Relaxed crystal structures

KYSn (Pnma), no spin, relaxed in PBE:
{"group": "Pnma", "cell": {"a": 9.267, "b": 5.258, "c": 8.839}, "sites": [["K", "4c", 0.011, 0.25, 0.6547], ["Y", "4c", 0.1414, 0.25, 0.0768], ["Sn", "4c", 0.3087, 0.25, 0.3867]]}

CsSnBi (Pnma), relaxed in PBE:
{"group": "Pnma", "cell": {"a": 9.175, "b": 4.736, "c": 12.458}, "sites": [["Cs", "4c", 0.0289, 0.25, 0.6968], ["Sn", "4c", 0.1314, 0.25, 0.0705], ["Bi", "4c", 0.2919, 0.25, 0.4249]]}

RbSnBi (Pnma), relaxed in PBE:
{"group": "Pnma", "cell": {"a": 14.726, "b": 4.633, "c": 7.627}, "sites": [["Rb", "4c", -0.0569, 0.25, 0.2492], ["Sn", "4c", 0.1865, 0.25, 0.0499], ["Bi", "4c", 0.1907, 0.25, 0.4493]]}

RbSnBi (P63mc), no spin, relaxed in PBE:
{"group": "P6_3mc", "cell": {"a": 4.614, "c": 13.824}, "sites": [["Sn", "2a", 0, 0, 0], ["Bi", "2b", "1/3", "2/3", 0.1057], ["Rb", "2b", "1/3", "2/3", 0.8009]]}
